Relaxed structures: Immm Nb3B4(001) on P63/mmc Ti(0001)

11 cells of Nb3B4(001) on 16 of Ti(0001), with [1-30] along [7-5-20]; the film is strained by +3.4% and +1.0% in the plane and −0.8% along its normal. The learned potential PET-MAD placed the film on the substrate, for up to three pairs of terminations. DFT then relaxed up to 6 Å on each side of the interface, with the rest of the substrate held and the rest of the film rigid, and the same atoms of each slab alone.

The interface (88 B, 66 Nb and 80 Ti atoms), relaxed in r2SCAN+rVV10:
234
Lattice="-2.93 10.1498 0 -11.72 0 0 0 0 38.4" pbc="T T F"
Ti -10.264 0.847 7.549
Ti -7.334 0.847 7.549
Ti -4.404 0.847 7.549
Ti -1.474 0.847 7.549
Ti -11.729 3.385 7.549
Ti -8.799 3.385 7.549
Ti -5.869 3.385 7.549
Ti -2.939 3.385 7.549
Ti -13.194 5.922 7.549
Ti -10.264 5.922 7.549
Ti -7.334 5.922 7.549
Ti -4.404 5.922 7.549
Ti -11.729 8.46 7.549
Ti -8.799 8.46 7.549
Ti -5.869 8.46 7.549
Ti -2.939 8.46 7.549
Ti -11.72 1.69 9.72
Ti -8.79 1.69 9.72
Ti -5.86 1.69 9.72
Ti -2.93 1.69 9.72
Ti -10.255 4.228 9.72
Ti -7.325 4.228 9.72
Ti -4.395 4.228 9.72
Ti -1.465 4.228 9.72
Ti -11.72 6.765 9.72
Ti -8.79 6.765 9.72
Ti -5.86 6.765 9.72
Ti -2.93 6.765 9.72
Ti -13.185 9.303 9.72
Ti -10.255 9.303 9.72
Ti -7.325 9.303 9.72
Ti -4.395 9.303 9.72
Ti -10.255 0.846 12.079
Ti -7.325 0.846 12.079
Ti -4.395 0.846 12.079
Ti -1.465 0.846 12.079
Ti -11.72 3.383 12.079
Ti -8.79 3.383 12.079
Ti -5.86 3.383 12.079
Ti -2.93 3.383 12.079
Ti -13.185 5.921 12.079
Ti -10.255 5.921 12.079
Ti -7.325 5.921 12.079
Ti -4.395 5.921 12.079
Ti -11.72 8.458 12.079
Ti -8.79 8.458 12.079
Ti -5.86 8.458 12.079
Ti -2.93 8.458 12.079
Ti -4.386 4.027 14.21
Ti -5.9 6.566 14.24
Ti -7.446 9.22 14.248
Ti -6.061 1.627 14.262
Ti -2.863 1.593 14.274
Ti -11.853 1.801 14.33
Ti -2.862 6.795 14.293
Ti -13.139 9.264 14.329
Ti -4.21 9.334 14.312
Ti -7.492 4.244 14.409
Ti -1.464 4.296 14.361
Ti -11.728 6.865 14.383
Ti -8.82 1.824 14.625
Ti -10.369 4.337 14.679
Ti -8.731 6.753 14.702
Ti -10.226 9.247 14.803
Ti -5.744 8.34 16.131
Ti -4.481 0.911 16.201
Ti -4.142 5.718 16.222
Ti -5.763 3.412 16.348
Ti -10.652 0.722 16.387
Ti -2.885 3.21 16.445
Ti -6.676 5.952 16.941
Ti -1.93 0.549 16.984
Ti -7.117 1.204 17.006
Ti -11.715 2.826 16.994
Ti -8.695 3.931 17.009
Ti -13.17 5.417 17.026
Ti -10.528 6.586 16.968
Ti -3.116 8.089 16.988
Ti -8.297 8.643 16.989
Ti -12.133 9.082 17.037
Nb -4.614 0.914 18.836
Nb -9.184 1.774 18.848
Nb -3.807 5.469 18.848
Nb -5.663 8.255 18.822
Nb -6.515 3.637 18.902
Nb -10.997 4.598 18.937
Nb -8.386 6.417 18.924
Nb -10.201 9.159 18.929
Nb -2.96 10.114 18.896
Nb -1.944 2.737 18.952
Nb -12.847 7.31 18.976
B -2.332 0.417 19.593
B -6.89 1.333 19.599
B -11.405 2.282 19.62
B -8.752 4.091 19.61
B -1.548 5.029 19.634
B -6.101 5.962 19.596
B -3.408 7.793 19.599
B -7.927 8.735 19.595
B -12.45 9.622 19.633
B -4.222 3.195 19.673
B -10.606 6.868 19.651
B -4.753 6.879 20.524
B -6.605 9.646 20.522
B -8.211 0.41 20.555
B -1.009 1.353 20.562
B -5.547 2.261 20.554
B -10.071 3.173 20.562
B -2.897 4.131 20.573
B -7.419 5.027 20.562
B -11.929 5.938 20.606
B -9.273 7.789 20.585
B -13.79 8.714 20.578
Nb -4.338 9.185 21.443
Nb -10.466 0.875 21.48
Nb -3.285 1.804 21.47
Nb -7.82 2.714 21.454
Nb -12.33 3.644 21.491
Nb -5.151 4.573 21.469
Nb -9.674 5.486 21.489
Nb -2.489 6.404 21.47
Nb -7.009 7.343 21.458
Nb -11.533 8.256 21.498
Nb -8.867 10.106 21.45
B -4.751 6.882 22.341
B -6.608 9.641 22.339
B -8.207 0.418 22.357
B -1.012 1.337 22.356
B -5.548 2.256 22.355
B -10.073 3.18 22.362
B -2.886 4.112 22.365
B -7.409 5.026 22.355
B -11.939 5.951 22.378
B -9.268 7.798 22.366
B -13.803 8.721 22.363
B -2.348 0.416 23.317
B -6.875 1.336 23.321
B -11.403 2.258 23.327
B -4.216 3.186 23.323
B -8.739 4.101 23.328
B -1.553 5.028 23.336
B -6.077 5.954 23.319
B -10.603 6.873 23.339
B -3.417 7.798 23.321
B -7.937 8.722 23.32
B -12.471 9.646 23.328
Nb -4.612 0.877 24.047
Nb -9.14 1.8 24.047
Nb -1.949 2.723 24.047
Nb -6.477 3.645 24.047
Nb -11.005 4.568 24.047
Nb -3.813 5.491 24.047
Nb -8.341 6.413 24.047
Nb -12.87 7.336 24.047
Nb -5.678 8.259 24.047
Nb -10.206 9.181 24.047
Nb -3.014 10.104 24.047
Nb -2.349 0.416 25.868
Nb -6.877 1.339 25.868
Nb -11.405 2.262 25.868
Nb -4.213 3.185 25.868
Nb -8.741 4.107 25.868
Nb -1.55 5.03 25.868
Nb -6.078 5.953 25.868
Nb -10.606 6.875 25.868
Nb -3.414 7.798 25.868
Nb -7.942 8.721 25.868
Nb -12.47 9.644 25.868
B -4.613 0.877 26.583
B -9.142 1.8 26.583
B -1.95 2.723 26.583
B -6.478 3.645 26.583
B -11.006 4.568 26.583
B -3.814 5.491 26.583
B -8.342 6.413 26.583
B -12.871 7.336 26.583
B -5.679 8.259 26.583
B -10.207 9.181 26.583
B -3.015 10.104 26.583
B -10.475 0.876 27.537
B -3.283 1.799 27.537
B -7.811 2.722 27.537
B -12.339 3.644 27.537
B -5.147 4.567 27.537
B -9.676 5.49 27.537
B -2.484 6.412 27.537
B -7.012 7.335 27.537
B -11.54 8.258 27.537
B -4.348 9.181 27.537
B -8.877 10.103 27.537
Nb -8.208 0.414 28.437
Nb -1.017 1.337 28.437
Nb -5.545 2.259 28.437
Nb -10.073 3.182 28.437
Nb -2.881 4.105 28.437
Nb -7.409 5.027 28.437
Nb -11.937 5.95 28.437
Nb -4.746 6.873 28.437
Nb -9.274 7.796 28.437
Nb -13.802 8.718 28.437
Nb -6.61 9.641 28.437
B -10.474 0.875 29.319
B -3.282 1.798 29.319
B -7.81 2.72 29.319
B -12.338 3.643 29.319
B -5.146 4.566 29.319
B -9.675 5.489 29.319
B -2.483 6.411 29.319
B -7.011 7.334 29.319
B -11.539 8.257 29.319
B -4.347 9.18 29.319
B -8.875 10.102 29.319
B -4.614 0.873 30.26
B -9.142 1.796 30.26
B -1.95 2.719 30.26
B -6.478 3.642 30.26
B -11.006 4.564 30.26
B -3.814 5.487 30.26
B -8.343 6.41 30.26
B -12.871 7.332 30.26
B -5.679 8.255 30.26
B -10.207 9.178 30.26
B -3.015 10.1 30.26
Nb -2.35 0.413 30.939
Nb -6.878 1.336 30.939
Nb -11.406 2.259 30.939
Nb -4.214 3.182 30.939
Nb -8.742 4.104 30.939
Nb -1.55 5.027 30.939
Nb -6.079 5.95 30.939
Nb -10.607 6.872 30.939
Nb -3.415 7.795 30.939
Nb -7.943 8.718 30.939
Nb -12.471 9.641 30.939

The strained slab of Immm Nb3B4(001) alone (88 B and 66 Nb atoms), relaxed in r2SCAN+rVV10:
154
Lattice="-2.93 10.1498 0 -11.72 0 0 0 0 25.6" pbc="T T F"
Nb -4.575 0.876 6.814
Nb -9.104 1.799 6.814
Nb -1.912 2.721 6.814
Nb -6.44 3.644 6.814
Nb -10.968 4.567 6.814
Nb -3.776 5.489 6.814
Nb -8.305 6.412 6.814
Nb -12.833 7.335 6.814
Nb -5.641 8.258 6.814
Nb -10.169 9.18 6.814
Nb -2.977 10.103 6.814
B -2.311 0.414 7.478
B -6.84 1.337 7.478
B -11.368 2.26 7.478
B -4.176 3.183 7.478
B -8.704 4.105 7.478
B -1.512 5.028 7.478
B -6.04 5.951 7.478
B -10.569 6.873 7.478
B -3.377 7.796 7.478
B -7.905 8.719 7.478
B -12.433 9.642 7.478
B -8.171 0.414 8.394
B -0.979 1.337 8.394
B -5.508 2.26 8.394
B -10.036 3.183 8.394
B -2.844 4.105 8.394
B -7.372 5.028 8.394
B -11.9 5.951 8.394
B -4.708 6.873 8.394
B -9.237 7.796 8.394
B -13.765 8.719 8.394
B -6.573 9.642 8.394
Nb -10.435 0.876 9.318
Nb -3.243 1.799 9.318
Nb -7.772 2.721 9.318
Nb -12.3 3.644 9.318
Nb -5.108 4.567 9.318
Nb -9.636 5.489 9.318
Nb -2.444 6.412 9.318
Nb -6.972 7.335 9.318
Nb -11.501 8.258 9.318
Nb -4.309 9.18 9.318
Nb -8.837 10.103 9.318
B -8.171 0.414 10.209
B -0.979 1.337 10.209
B -5.508 2.26 10.209
B -10.036 3.183 10.209
B -2.844 4.105 10.209
B -7.372 5.028 10.209
B -11.9 5.951 10.209
B -4.708 6.873 10.209
B -9.237 7.796 10.209
B -13.765 8.719 10.209
B -6.573 9.642 10.209
B -2.311 0.414 11.17
B -6.839 1.337 11.17
B -11.367 2.26 11.17
B -4.176 3.183 11.17
B -8.704 4.105 11.17
B -1.512 5.028 11.17
B -6.04 5.951 11.17
B -10.568 6.873 11.17
B -3.377 7.796 11.17
B -7.905 8.719 11.17
B -12.433 9.642 11.17
Nb -4.575 0.876 11.89
Nb -9.103 1.799 11.89
Nb -1.912 2.721 11.89
Nb -6.44 3.644 11.89
Nb -10.968 4.567 11.89
Nb -3.776 5.489 11.89
Nb -8.304 6.412 11.89
Nb -12.833 7.335 11.89
Nb -5.641 8.258 11.89
Nb -10.169 9.18 11.89
Nb -2.977 10.103 11.89
Nb -2.312 0.415 13.71
Nb -6.84 1.338 13.71
Nb -11.368 2.261 13.71
Nb -4.176 3.183 13.71
Nb -8.704 4.106 13.71
Nb -1.512 5.029 13.71
Nb -6.041 5.952 13.71
Nb -10.569 6.874 13.71
Nb -3.377 7.797 13.71
Nb -7.905 8.72 13.71
Nb -12.433 9.642 13.71
B -4.576 0.876 14.425
B -9.104 1.799 14.425
B -1.913 2.721 14.425
B -6.441 3.644 14.425
B -10.969 4.567 14.425
B -3.777 5.489 14.425
B -8.305 6.412 14.425
B -12.834 7.335 14.425
B -5.642 8.257 14.425
B -10.17 9.18 14.425
B -2.978 10.103 14.425
B -10.438 0.875 15.38
B -3.246 1.798 15.38
B -7.774 2.72 15.38
B -12.302 3.643 15.38
B -5.11 4.566 15.38
B -9.639 5.489 15.38
B -2.447 6.411 15.38
B -6.975 7.334 15.38
B -11.503 8.257 15.38
B -4.311 9.179 15.38
B -8.839 10.102 15.38
Nb -8.171 0.413 16.28
Nb -0.98 1.335 16.28
Nb -5.508 2.258 16.28
Nb -10.036 3.181 16.28
Nb -2.844 4.103 16.28
Nb -7.372 5.026 16.28
Nb -11.9 5.949 16.28
Nb -4.709 6.872 16.28
Nb -9.237 7.794 16.28
Nb -13.765 8.717 16.28
Nb -6.573 9.64 16.28
B -10.437 0.874 17.161
B -3.245 1.796 17.161
B -7.773 2.719 17.161
B -12.301 3.642 17.161
B -5.109 4.565 17.161
B -9.637 5.487 17.161
B -2.446 6.41 17.161
B -6.974 7.333 17.161
B -11.502 8.255 17.161
B -4.31 9.178 17.161
B -8.838 10.101 17.161
B -4.576 0.872 18.103
B -9.105 1.795 18.103
B -1.913 2.717 18.103
B -6.441 3.64 18.103
B -10.969 4.563 18.103
B -3.777 5.486 18.103
B -8.306 6.408 18.103
B -12.834 7.331 18.103
B -5.642 8.254 18.103
B -10.17 9.176 18.103
B -2.978 10.099 18.103
Nb -2.312 0.412 18.782
Nb -6.841 1.335 18.782
Nb -11.369 2.258 18.782
Nb -4.177 3.18 18.782
Nb -8.705 4.103 18.782
Nb -1.513 5.026 18.782
Nb -6.042 5.949 18.782
Nb -10.57 6.871 18.782
Nb -3.378 7.794 18.782
Nb -7.906 8.717 18.782
Nb -12.434 9.639 18.782
